Relaxed structures from a DFT study of an O vacancy near the interface of amorphous HfO2 on amorphous SiO2 (model 2)

They can include metastable forms and reference structures, such as a clean host or a free molecule. Learned potentials proposed many of the starting structures, and made any amorphous part.

A reaction's end (HHf40O149Si35, net moment 1 μB), relaxed in r2SCAN:
225
Lattice="11 0 0 0 11 0 0 0 24.807" pbc="T T T"
O 3.118 1.673 0.007
Hf 7.714 1.778 0.311
O 4.965 9.386 0.441
O 7.247 8.023 0.503
O 2.43 9.898 0.452
Hf 1.4 0.735 0.676
O 0.738 7.687 0.689
O 8.71 3.341 1.044
Hf 6.631 4.504 1.105
O 5.315 6.165 1.151
Hf 8.606 9.281 1.296
O 4.522 3.844 1.436
Hf 10.524 4.211 1.478
Hf 4.51 1.866 1.621
O 0.282 2.22 1.63
Hf 3.357 5.551 1.63
O 8.222 0.238 1.72
Hf 5.4 8.033 1.837
O 6.513 2.301 1.995
O 3.368 7.757 1.952
O 1.543 4.501 2.153
Hf 1.544 8.704 2.152
O 0.645 10.663 2.23
O 9.89 8.533 2.503
O 2.738 1.253 2.582
O 7.372 5.286 2.679
O 6.83 9.232 2.837
O 5.109 0.326 2.898
O 10.23 5.497 2.994
Hf 7.063 0.379 3.366
Hf 0.657 1.397 3.531
O 1.144 7.251 3.568
O 3.25 5.668 3.67
O 5.404 7.218 3.911
Hf 1.249 5.174 4.02
Hf 10.107 7.316 4.034
O 2.285 9.645 4.152
Hf 3.606 0.202 4.306
O 0.007 3.21 4.361
Hf 7.178 5.544 4.569
O 7.546 1.799 4.691
O 10.193 0.773 4.77
O 8.239 7.316 4.824
O 7.89 10.158 4.914
O 1.972 1.333 5.04
O 5.498 4.446 5.005
Hf 6.461 8.619 5.005
O 4.45 1.908 5.061
O 4.976 10.012 5.237
O 10.72 8.9 5.266
O 8.121 4.091 5.412
Hf 4.24 6.025 5.415
O 10.971 5.994 5.493
Hf 9.442 2.607 5.657
O 2.413 4.548 5.651
Hf 6.17 2.693 5.959
Hf 1.657 8.982 5.961
O 6.248 6.686 6.14
Hf 9.474 10.371 6.131
Hf 2.9 2.744 6.218
O 3.047 7.511 6.2
O 2.824 10.433 6.834
O 6.041 0.927 7.037
O 6.359 8.951 7.031
O 8.915 1.094 7.097
O 10.032 3.808 7.217
O 4.527 3.159 7.26
Hf 0.079 5.577 7.394
O 0.334 10.144 7.469
Hf 4.873 10.269 7.513
O 4.379 5.714 7.637
O 8.938 8.952 7.552
O 7.148 3.286 7.744
Hf 7.481 7.374 7.746
O 0.996 7.559 7.747
O 1.834 2.187 7.781
O 9.384 6.46 8.041
O 1.844 5.046 8.246
Hf 2.978 6.883 8.34
Hf 1.721 0.219 8.645
Hf 7.301 1.26 8.701
Hf 5.332 4.177 8.809
O 7.008 5.561 8.796
Hf 10.505 8.609 8.777
O 3.947 8.659 8.764
Hf 8.724 4.319 8.92
O 3.641 0.551 9.043
O 6.093 10.601 9.105
Hf 1.501 3.429 9.491
O 10.719 4.627 9.494
O 7.158 8.083 9.512
O 8.829 2.449 9.633
O 5.883 2.376 9.706
O 0.539 1.562 9.764
O 3.514 3.484 9.974
O 1.694 9.594 10.026
O 10.241 10.041 10.201
O 8.039 0.168 10.372
O 2.929 6.779 10.394
O 10.749 7.451 10.434
O 5.182 5.348 10.49
Hf 9.827 1.029 10.825
Hf 4.43 1.391 10.776
O 8.658 5.4 10.778
Hf 3.507 8.745 10.828
Hf 6.575 9.618 10.789
Hf 6.829 6.483 10.938
O 4.62 10.377 11.211
O 1.482 4.514 11.251
O 5.333 7.991 11.266
Hf 10.632 5.471 11.396
Hf 3.472 5.028 11.607
O 2.689 1.662 11.773
O 7.938 8.085 11.811
Hf 0.285 9.05 11.764
O 9.977 3.375 11.931
O 5.944 1.302 12.137
O 0.331 0.427 12.218
O 2.225 9.117 12.635
O 8.627 1.367 12.707
O 0.398 7.11 12.735
O 4.745 3.97 12.784
O 6.522 5.93 12.817
Si 1.583 1.246 12.869
O 7.237 10.146 12.865
Si 7.1 0.78 13.053
Si 8.922 2.976 13.072
O 7.444 3.557 13.077
O 9.809 9.384 13.059
O 2.759 5.975 13.245
Si 8.305 8.867 13.156
Si 6.135 4.502 13.422
O 0.293 4.968 13.717
O 1.154 2.491 13.816
Si 1.31 6.284 13.824
H 2.265 0.32 13.863
Si 2.539 9.555 14.232
O 9.664 3.098 14.513
O 7.923 8.123 14.522
O 6.866 1.037 14.611
Si 0.218 3.563 14.553
O 3.671 8.492 14.752
O 6.095 4.524 15.048
O 1.171 9.341 15.152
O 1.317 6.803 15.361
O 5.821 9.818 15.634
O 8.394 5.741 15.66
Si 5.998 0.403 15.805
Si 8.528 7.37 15.824
O 4.52 1.083 15.895
O 10.034 7.882 15.939
O 0.723 3.916 16.036
Si 4.634 8.773 16.012
Si 0.618 8.099 16.065
Si 7.209 4.73 16.195
O 5.258 7.353 16.391
O 7.696 3.286 16.742
O 2.595 2.44 17.011
O 6.806 0.803 17.15
O 7.702 7.766 17.17
Si 4.042 1.812 17.274
O 3.814 9.37 17.277
Si 1.344 3.365 17.415
O 6.559 5.425 17.509
Si 6.31 7.007 17.566
Si 6.798 2.337 17.702
O 5.236 2.832 17.694
O 0.891 8.275 17.656
O 0.132 2.596 18.188
O 1.91 4.495 18.445
O 3.927 0.734 18.468
Si 3.618 10.173 18.671
O 5.691 7.427 18.96
Si 0.825 9.056 19.09
O 7.391 2.307 19.179
O 2.109 10.01 19.165
O 10.556 10.057 19.251
O 9.56 4.321 19.523
Si 10.553 3.024 19.645
O 4.593 9.626 19.827
Si 2.042 4.386 20.072
O 8.151 10.89 20.116
Si 8.118 1.481 20.346
Si 5.254 8.236 20.27
O 9.7 1.871 20.361
O 0.81 8.077 20.379
O 3.487 3.83 20.53
O 7.833 6.219 20.532
O 9.053 8.459 20.507
Si 9.471 10.003 20.454
O 0.853 3.381 20.556
Si 9.045 5.175 20.808
O 1.844 5.806 20.765
O 6.562 8.534 21.148
O 4.274 7.311 21.15
O 10.289 6.049 21.29
Si 7.911 7.666 21.281
Si 0.708 6.789 21.35
O 5.939 4.114 21.593
O 7.338 1.889 21.698
Si 4.361 3.942 21.887
O 10.035 10.407 21.911
O 8.544 4.18 21.983
Si 7.182 3.382 22.332
O 4.214 2.47 22.614
O 3.915 5.274 22.722
Si 4.307 6.875 22.715
O 0.933 7.082 22.915
O 8.251 7.515 22.86
O 3.886 10.738 23.204
O 5.79 6.958 23.323
O 3.48 8.07 23.481
Si 9.968 10.843 23.463
Si 4.235 1.255 23.666
O 8.826 0.949 23.762
O 0.39 0.494 23.862
O 6.878 3.234 23.917
Si 7.242 6.997 24.016
Si 3.691 9.476 24.278
Si 0.961 6.487 24.437
O 9.606 9.624 24.479
O 7.651 5.593 24.614
O 5.525 1.2 24.687
O 10.866 5.301 24.711
O 2.414 5.85 24.759

A reaction's end (Hf40O149Si35), relaxed in r2SCAN:
224
Lattice="11 0 0 0 11 0 0 0 24.807" pbc="T T T"
O 3.117 1.671 0.004
Hf 7.718 1.765 0.322
O 4.96 9.371 0.417
O 2.43 9.89 0.445
O 7.25 8.036 0.466
Hf 1.4 0.722 0.663
O 0.73 7.686 0.699
O 8.719 3.336 1.031
Hf 6.634 4.516 1.067
O 5.316 6.166 1.122
Hf 8.612 9.266 1.298
O 4.535 3.842 1.416
Hf 10.533 4.2 1.462
Hf 4.515 1.861 1.617
O 0.285 2.206 1.62
Hf 3.359 5.545 1.611
O 8.229 0.223 1.724
Hf 5.402 8.028 1.816
O 3.373 7.748 1.945
O 6.517 2.276 2
O 1.553 4.485 2.134
Hf 1.551 8.694 2.155
O 0.653 10.651 2.224
O 9.886 8.515 2.511
O 2.743 1.246 2.579
O 7.381 5.276 2.655
O 6.832 9.211 2.823
O 5.106 0.302 2.878
O 10.241 5.474 2.985
Hf 7.059 0.355 3.362
Hf 0.668 1.382 3.522
O 1.153 7.229 3.562
O 3.26 5.646 3.654
O 5.413 7.192 3.895
Hf 1.26 5.152 4.007
Hf 10.116 7.29 4.032
O 2.294 9.624 4.15
Hf 3.616 0.181 4.295
O 0.018 3.189 4.355
Hf 7.181 5.512 4.549
O 7.547 1.767 4.691
O 10.201 0.75 4.756
O 8.245 7.283 4.814
O 7.898 10.127 4.901
O 1.981 1.306 5.036
O 5.503 4.413 4.997
Hf 6.469 8.589 4.992
O 4.46 1.882 5.06
O 4.992 9.995 5.222
O 10.732 8.871 5.26
O 8.118 4.058 5.407
Hf 4.25 5.997 5.403
O 10.982 5.96 5.484
Hf 9.447 2.578 5.646
O 2.425 4.522 5.637
Hf 6.179 2.663 5.959
Hf 1.669 8.957 5.959
O 6.256 6.652 6.124
Hf 9.482 10.349 6.117
Hf 2.905 2.717 6.212
O 3.067 7.49 6.193
O 2.841 10.405 6.845
O 6.049 0.9 7.045
O 6.357 8.912 7.019
O 8.926 1.068 7.087
O 10.034 3.777 7.205
O 4.53 3.123 7.266
Hf 0.093 5.539 7.384
O 8.936 8.921 7.526
O 0.342 10.108 7.454
Hf 4.891 10.238 7.511
O 4.393 5.678 7.63
Hf 7.487 7.338 7.733
O 1.011 7.519 7.724
O 1.835 2.153 7.77
O 7.154 3.249 7.754
O 9.4 6.438 8.025
O 1.865 5.009 8.237
Hf 2.998 6.853 8.329
Hf 1.743 0.178 8.647
Hf 7.306 1.229 8.722
Hf 10.51 8.562 8.734
Hf 5.347 4.124 8.812
O 7.015 5.523 8.786
O 3.961 8.631 8.764
Hf 8.734 4.273 8.915
O 3.637 0.527 9.098
O 6.111 10.556 9.097
Hf 1.516 3.392 9.478
O 10.733 4.586 9.471
O 7.166 8.05 9.5
O 8.861 2.406 9.641
O 5.889 2.337 9.726
O 0.59 1.522 9.793
O 3.504 3.391 10.031
O 1.69 9.532 9.995
O 10.24 9.991 10.17
O 8.051 0.133 10.384
O 2.93 6.755 10.384
O 10.751 7.395 10.396
O 5.171 5.318 10.466
Hf 9.869 0.96 10.829
O 8.661 5.362 10.758
Hf 3.507 8.719 10.823
Hf 6.576 9.592 10.791
Hf 4.414 1.372 10.852
Hf 6.828 6.453 10.913
O 1.506 4.493 11.238
O 5.332 7.953 11.248
O 4.637 10.34 11.226
Hf 10.641 5.409 11.372
Hf 3.476 5.02 11.611
Hf 0.259 8.955 11.713
O 7.92 8.069 11.804
O 10.041 3.381 11.938
O 2.775 1.475 12.024
O 0.353 0.329 12.222
O 5.97 1.282 12.154
O 2.149 9.034 12.613
O 8.68 1.349 12.687
O 4.763 3.915 12.737
O 0.344 6.971 12.733
O 6.516 5.89 12.793
O 7.261 10.15 12.876
O 7.497 3.538 12.984
O 9.825 9.317 13.043
Si 7.146 0.784 13.056
Si 1.638 0.952 13.057
Si 8.976 2.96 13.059
Si 8.305 8.855 13.14
O 2.806 6.029 13.237
Si 6.165 4.436 13.358
O 0.511 4.802 13.791
Si 1.336 6.234 13.831
O 1.161 2.186 14.033
Si 2.23 9.888 14.069
O 9.698 3.076 14.505
O 7.904 8.151 14.511
O 6.953 1.123 14.61
Si 0.291 3.415 14.62
O 3.663 9.412 14.666
O 6.143 4.39 14.979
O 1.071 9.428 15.152
O 1.292 6.882 15.325
O 8.336 5.811 15.674
Si 8.465 7.433 15.843
O 5.943 9.993 15.788
Si 6.13 0.58 15.876
O 4.638 1.228 16.008
O 9.98 7.919 16.025
Si 4.566 9.157 15.972
O 0.681 3.803 16.131
Si 0.574 8.157 16.059
Si 7.137 4.814 16.169
O 5.018 7.627 16.194
O 7.729 3.511 16.914
O 2.669 2.505 17.094
O 7.515 7.844 17.097
O 6.963 0.999 17.191
O 6.241 5.577 17.275
O 3.761 9.613 17.292
Si 4.122 1.916 17.398
Si 6.051 7.16 17.366
Si 1.353 3.329 17.506
O 0.913 8.352 17.639
Si 6.874 2.493 17.826
O 5.3 2.936 17.848
O 0.209 2.499 18.321
O 1.855 4.513 18.508
O 3.974 0.854 18.608
Si 3.582 10.303 18.741
O 5.45 7.507 18.796
Si 0.816 9.114 19.085
O 2.06 10.126 19.191
O 10.524 10.084 19.245
O 7.474 2.401 19.295
O 9.629 4.279 19.57
Si 10.61 2.981 19.754
O 4.514 9.663 19.883
Si 2.042 4.413 20.129
Si 5.168 8.232 20.195
O 8.139 10.918 20.151
Si 8.151 1.5 20.436
O 0.815 8.111 20.361
O 9.024 8.454 20.437
O 9.742 1.855 20.496
O 3.507 3.871 20.537
O 7.841 6.178 20.469
Si 9.447 9.996 20.451
O 0.894 3.384 20.665
Si 9.066 5.166 20.809
O 1.839 5.838 20.809
O 6.53 8.474 20.999
O 4.243 7.287 21.115
Si 7.885 7.638 21.194
O 10.278 6.09 21.28
Si 0.695 6.834 21.352
O 5.952 4.13 21.617
O 7.343 1.894 21.774
Si 4.372 3.956 21.9
O 10.014 10.347 21.921
O 8.552 4.198 22.005
Si 7.19 3.404 22.367
O 4.215 2.481 22.616
O 3.924 5.284 22.739
Si 4.292 6.889 22.689
O 8.212 7.533 22.782
O 0.901 7.124 22.921
O 3.88 10.746 23.194
O 5.773 7.008 23.291
O 3.457 8.083 23.444
Si 9.97 10.81 23.466
Si 4.234 1.259 23.661
O 0.393 0.473 23.847
O 8.827 0.911 23.782
O 6.875 3.249 23.95
Si 7.231 7.025 23.967
Si 3.683 9.476 24.259
Si 0.949 6.499 24.433
O 9.628 9.593 24.489
O 7.634 5.616 24.565
O 5.525 1.198 24.681
O 10.862 5.304 24.7
O 2.404 5.863 24.748

A reaction's end (HHf40O149Si35, net moment 1 μB), relaxed in HSE06:
225
Lattice="11 0 0 0 11 0 0 0 24.807" pbc="T T T"
O 3.134 1.659 0.004
Hf 7.738 1.76 0.309
O 4.966 9.365 0.421
O 2.443 9.882 0.438
O 7.252 8.032 0.463
Hf 1.418 0.714 0.662
O 0.75 7.677 0.694
O 8.745 3.321 1.022
Hf 6.648 4.5 1.079
O 5.333 6.151 1.147
Hf 8.624 9.259 1.277
O 4.546 3.831 1.419
Hf 10.555 4.189 1.46
Hf 4.534 1.853 1.61
O 0.309 2.193 1.624
Hf 3.374 5.534 1.616
O 8.231 0.21 1.712
Hf 5.412 8.019 1.817
O 3.389 7.74 1.947
O 6.535 2.28 1.972
O 1.57 4.478 2.136
Hf 1.572 8.685 2.146
O 0.676 10.642 2.221
O 9.884 8.506 2.499
O 2.766 1.231 2.578
O 7.393 5.231 2.678
O 6.834 9.205 2.825
O 5.131 0.319 2.893
O 10.266 5.467 2.981
Hf 7.081 0.34 3.364
Hf 0.683 1.367 3.523
O 1.161 7.229 3.551
O 3.267 5.642 3.658
O 5.429 7.181 3.903
Hf 1.268 5.149 4.002
Hf 10.13 7.29 4.021
O 2.314 9.626 4.153
Hf 3.637 0.182 4.302
O 0.019 3.167 4.342
Hf 7.194 5.495 4.564
O 7.549 1.752 4.691
O 10.222 0.734 4.771
O 8.255 7.266 4.793
O 7.922 10.11 4.891
O 2.001 1.308 5.032
O 5.51 4.412 5.011
Hf 6.493 8.575 4.988
O 4.47 1.88 5.072
O 5.013 9.984 5.226
O 10.752 8.868 5.255
O 8.105 4.027 5.435
Hf 4.26 5.994 5.406
O 10.99 5.957 5.47
Hf 9.458 2.556 5.647
O 2.428 4.514 5.631
Hf 6.19 2.658 5.97
Hf 1.685 8.961 5.955
O 6.274 6.654 6.13
Hf 9.492 10.331 6.124
Hf 2.919 2.717 6.212
O 3.066 7.483 6.196
O 2.867 10.41 6.844
O 6.405 8.917 7.013
O 6.055 0.902 7.059
O 8.924 1.047 7.081
O 10.07 3.737 7.194
O 4.54 3.123 7.266
Hf 0.087 5.518 7.365
O 0.367 10.127 7.439
O 9.007 8.872 7.545
Hf 4.921 10.225 7.506
O 4.386 5.673 7.625
Hf 7.505 7.33 7.75
O 1.002 7.504 7.721
O 1.854 2.153 7.777
O 7.146 3.248 7.778
O 9.342 6.31 7.974
O 1.859 5.005 8.235
Hf 2.989 6.842 8.323
Hf 1.762 0.201 8.633
Hf 7.303 1.238 8.74
O 3.962 8.627 8.747
Hf 5.335 4.118 8.825
O 6.986 5.523 8.806
Hf 10.587 8.619 8.77
Hf 8.724 4.291 8.899
O 3.632 0.511 9.136
O 6.126 10.545 9.097
Hf 1.508 3.397 9.484
O 10.728 4.588 9.466
O 7.193 8.046 9.514
O 8.871 2.404 9.63
O 5.876 2.332 9.74
O 0.601 1.524 9.8
O 1.651 9.492 9.945
O 3.492 3.391 10.048
O 10.238 10.017 10.203
O 8.046 0.15 10.401
O 2.929 6.767 10.378
O 10.734 7.412 10.402
O 5.156 5.314 10.476
O 8.653 5.37 10.743
Hf 9.864 0.982 10.837
Hf 3.507 8.732 10.789
Hf 6.586 9.591 10.797
Hf 4.411 1.37 10.881
Hf 6.812 6.454 10.915
O 1.495 4.506 11.232
O 5.323 7.957 11.218
O 4.651 10.337 11.235
Hf 10.627 5.418 11.356
Hf 3.466 5.028 11.617
Hf 0.246 8.961 11.74
O 7.891 8.069 11.831
O 10.019 3.404 11.95
O 2.775 1.459 12.055
O 0.349 0.326 12.235
O 5.969 1.286 12.173
O 2.143 9.048 12.604
O 8.677 1.366 12.7
O 4.75 3.925 12.75
O 0.335 6.957 12.737
O 6.507 5.886 12.792
O 7.267 10.16 12.884
O 7.485 3.542 13.018
Si 7.148 0.792 13.068
Si 1.63 0.943 13.075
Si 8.966 2.975 13.077
O 9.811 9.3 13.059
O 2.796 6.038 13.239
Si 8.29 8.856 13.161
Si 6.15 4.443 13.37
O 0.528 4.786 13.805
Si 1.328 6.223 13.835
O 1.151 2.171 14.051
Si 2.222 9.88 14.074
O 9.7 3.083 14.514
O 7.897 8.16 14.534
O 6.949 1.117 14.621
Si 0.293 3.407 14.633
O 3.651 9.413 14.679
O 6.123 4.412 14.988
O 1.063 9.406 15.146
O 1.273 6.87 15.327
O 8.317 5.817 15.691
O 5.929 9.996 15.797
Si 6.125 0.58 15.885
Si 8.454 7.435 15.862
O 4.639 1.231 16.025
O 9.97 7.91 16.046
Si 4.556 9.16 15.982
O 0.683 3.789 16.142
Si 0.565 8.144 16.062
H 9.868 0.32 16.249
Si 7.116 4.823 16.179
O 5.009 7.633 16.205
O 7.706 3.516 16.915
O 2.674 2.502 17.107
O 7.502 7.844 17.112
O 6.962 0.999 17.195
O 6.223 5.582 17.285
O 3.76 9.616 17.303
Si 4.122 1.909 17.415
Si 6.038 7.164 17.375
Si 1.358 3.322 17.515
O 0.913 8.344 17.637
Si 6.871 2.489 17.832
O 5.299 2.922 17.874
O 0.216 2.495 18.33
O 1.859 4.505 18.514
O 3.962 0.847 18.621
O 5.439 7.509 18.803
Si 3.579 10.296 18.754
Si 0.818 9.097 19.086
O 2.061 10.104 19.202
O 10.527 10.066 19.244
O 7.492 2.395 19.289
O 9.645 4.279 19.578
Si 10.619 2.98 19.759
O 4.515 9.66 19.893
Si 2.048 4.404 20.131
Si 5.168 8.23 20.203
O 8.156 10.918 20.156
Si 8.164 1.499 20.433
O 0.814 8.092 20.357
O 9.751 1.855 20.497
O 3.509 3.86 20.541
O 7.856 6.179 20.467
O 9.027 8.458 20.459
Si 9.459 9.995 20.455
O 0.903 3.376 20.67
Si 9.075 5.165 20.811
O 1.841 5.827 20.805
O 6.533 8.464 21
O 4.251 7.284 21.122
Si 7.888 7.634 21.2
O 10.283 6.086 21.291
Si 0.702 6.822 21.355
O 5.952 4.116 21.62
O 7.353 1.893 21.767
Si 4.374 3.946 21.9
O 10.042 10.354 21.914
O 8.551 4.197 21.997
Si 7.196 3.399 22.362
O 4.216 2.472 22.615
O 3.929 5.276 22.731
Si 4.298 6.879 22.691
O 8.203 7.517 22.787
O 0.92 7.106 22.92
O 3.895 10.738 23.194
O 5.773 6.984 23.304
O 3.474 8.08 23.443
Si 9.988 10.807 23.46
Si 4.245 1.251 23.657
O 8.839 0.898 23.771
O 0.403 0.472 23.852
O 6.894 3.245 23.945
Si 7.23 7.009 23.975
Si 3.697 9.47 24.257
Si 0.972 6.487 24.433
O 9.642 9.587 24.474
O 7.644 5.612 24.584
O 5.536 1.195 24.67
O 10.89 5.293 24.702
O 2.425 5.858 24.752

A reaction's end (HHf40O149Si35, net moment 1 μB), relaxed in HSE06:
225
Lattice="11 0 0 0 11 0 0 0 24.807" pbc="T T T"
O 3.13 1.663 -0.001
Hf 7.729 1.771 0.296
O 4.964 9.38 0.438
O 2.436 9.889 0.439
O 7.245 8.026 0.487
Hf 1.414 0.726 0.669
O 0.75 7.678 0.681
O 8.734 3.325 1.027
Hf 6.639 4.493 1.102
O 5.326 6.152 1.162
Hf 8.615 9.274 1.27
O 4.53 3.835 1.43
Hf 10.542 4.199 1.463
Hf 4.525 1.859 1.606
O 0.299 2.205 1.629
Hf 3.365 5.54 1.626
O 8.219 0.222 1.706
Hf 5.405 8.024 1.828
O 3.378 7.747 1.947
O 6.525 2.3 1.962
O 1.556 4.49 2.143
Hf 1.559 8.693 2.14
O 0.663 10.651 2.221
O 9.877 8.52 2.49
O 2.754 1.236 2.574
O 7.38 5.239 2.691
O 6.823 9.221 2.832
O 5.126 0.339 2.902
O 10.251 5.483 2.981
Hf 7.076 0.355 3.363
Hf 0.662 1.378 3.526
O 1.144 7.244 3.551
O 3.25 5.659 3.666
O 5.413 7.198 3.907
Hf 1.25 5.165 4.005
Hf 10.114 7.308 4.018
O 2.297 9.639 4.153
Hf 3.619 0.197 4.3
O 0.002 3.182 4.345
Hf 7.18 5.517 4.574
O 7.535 1.775 4.687
O 10.202 0.751 4.774
O 8.241 7.288 4.801
O 7.905 10.131 4.897
O 1.983 1.324 5.029
O 5.493 4.434 5.01
Hf 6.475 8.596 4.991
O 4.448 1.9 5.066
O 4.989 9.996 5.229
O 10.732 8.888 5.255
O 8.094 4.05 5.439
Hf 4.241 6.013 5.412
O 10.972 5.981 5.471
O 2.406 4.533 5.637
Hf 9.442 2.577 5.651
Hf 6.169 2.68 5.961
Hf 1.665 8.978 5.955
O 6.253 6.673 6.133
Hf 9.476 10.347 6.131
Hf 2.9 2.734 6.21
O 3.042 7.498 6.201
O 2.842 10.429 6.837
O 6.029 0.921 7.045
O 6.388 8.937 7.013
O 8.903 1.066 7.082
O 10.059 3.76 7.2
O 4.52 3.146 7.26
Hf 0.071 5.543 7.366
O 0.348 10.147 7.447
Hf 4.894 10.244 7.501
O 4.366 5.694 7.631
O 8.991 8.892 7.552
Hf 7.489 7.352 7.746
O 0.982 7.527 7.736
O 1.842 2.173 7.779
O 7.119 3.274 7.767
O 9.324 6.331 7.974
O 1.839 5.026 8.238
Hf 2.965 6.86 8.33
Hf 1.736 0.226 8.631
Hf 7.275 1.259 8.716
O 3.938 8.647 8.745
Hf 5.316 4.143 8.819
O 6.97 5.546 8.806
Hf 10.562 8.641 8.793
Hf 8.707 4.327 8.899
O 3.622 0.52 9.108
O 6.108 10.562 9.085
Hf 1.483 3.422 9.487
O 10.708 4.622 9.48
O 7.185 8.062 9.512
O 8.829 2.439 9.61
O 5.852 2.348 9.727
O 0.559 1.555 9.777
O 3.477 3.422 10.036
O 1.64 9.533 9.976
O 10.213 10.047 10.206
O 8.013 0.177 10.384
O 2.92 6.786 10.386
O 10.717 7.453 10.426
O 5.151 5.32 10.487
O 8.643 5.398 10.748
Hf 9.805 1.03 10.808
Hf 4.401 1.376 10.848
Hf 3.504 8.754 10.786
Hf 6.582 9.6 10.783
Hf 6.803 6.468 10.922
O 1.471 4.521 11.238
O 5.315 7.974 11.214
O 4.651 10.355 11.221
Hf 10.617 5.461 11.374
Hf 3.457 5.029 11.617
O 7.891 8.074 11.827
Hf 0.257 9.044 11.768
O 2.709 1.495 11.944
O 9.962 3.413 11.941
O 0.259 0.383 12.189
O 5.931 1.308 12.178
O 2.199 9.182 12.628
O 8.626 1.386 12.696
O 0.39 7.066 12.721
O 4.73 3.969 12.797
O 6.503 5.916 12.798
O 7.246 10.155 12.86
Si 1.53 1.063 12.961
Si 7.109 0.786 13.061
Si 8.921 2.99 13.083
O 7.44 3.56 13.094
O 9.792 9.328 13.068
O 2.772 6.005 13.244
Si 8.277 8.857 13.164
Si 6.123 4.498 13.422
O 0.384 4.901 13.741
Si 1.315 6.27 13.822
O 1.133 2.336 13.905
Si 2.47 9.665 14.208
O 9.675 3.102 14.513
O 7.896 8.133 14.534
H 3.142 10.952 14.451
O 6.905 1.034 14.623
Si 0.248 3.501 14.573
O 3.622 8.633 14.741
O 6.097 4.537 15.044
O 1.149 9.419 15.166
O 1.287 6.861 15.331
O 8.387 5.775 15.683
O 5.808 9.864 15.657
Si 6.033 0.44 15.83
Si 8.512 7.402 15.841
O 4.575 1.15 15.938
O 10.012 7.934 15.958
Si 4.594 8.84 16.001
O 0.732 3.869 16.059
Si 0.601 8.151 16.052
Si 7.197 4.764 16.196
O 5.203 7.409 16.366
O 7.699 3.336 16.764
O 2.635 2.458 17.056
O 6.853 0.84 17.164
O 7.658 7.797 17.165
Si 4.081 1.841 17.327
O 3.792 9.426 17.279
Si 1.36 3.352 17.442
O 6.503 5.466 17.477
Si 6.256 7.045 17.534
O 0.896 8.309 17.64
Si 6.833 2.368 17.728
O 5.272 2.849 17.767
O 0.163 2.574 18.225
O 3.946 0.751 18.506
O 1.902 4.502 18.46
Si 3.611 10.195 18.689
O 5.646 7.439 18.937
Si 0.827 9.066 19.085
O 7.455 2.328 19.189
O 2.104 10.028 19.179
O 10.554 10.056 19.248
O 9.596 4.315 19.54
Si 10.582 3.018 19.674
O 4.578 9.627 19.838
Si 2.052 4.393 20.081
O 8.169 10.902 20.131
Si 5.241 8.233 20.261
Si 8.15 1.49 20.363
O 9.731 1.872 20.398
O 0.811 8.073 20.361
O 3.498 3.838 20.528
O 7.852 6.217 20.513
O 9.052 8.467 20.51
Si 9.482 10.004 20.457
O 0.878 3.381 20.582
Si 9.061 5.178 20.807
O 1.849 5.813 20.767
O 4.275 7.305 21.148
O 6.56 8.518 21.123
O 10.295 6.06 21.293
Si 0.714 6.796 21.346
Si 7.911 7.66 21.266
O 5.942 4.109 21.598
O 7.352 1.898 21.7
Si 4.366 3.939 21.886
O 10.062 10.399 21.907
O 8.546 4.192 21.979
Si 7.191 3.388 22.33
O 4.212 2.467 22.607
O 3.923 5.271 22.717
Si 4.31 6.871 22.709
O 8.236 7.506 22.845
O 0.944 7.081 22.909
O 3.894 10.735 23.197
O 5.787 6.948 23.324
O 3.49 8.07 23.469
Si 9.984 10.836 23.454
Si 4.241 1.25 23.654
O 8.83 0.924 23.751
O 0.395 0.499 23.861
O 6.895 3.237 23.915
Si 7.239 6.991 24.008
Si 3.698 9.472 24.268
Si 0.976 6.481 24.43
O 9.628 9.615 24.466
O 7.655 5.598 24.62
O 5.531 1.2 24.669
O 10.889 5.293 24.701
O 2.427 5.85 24.755
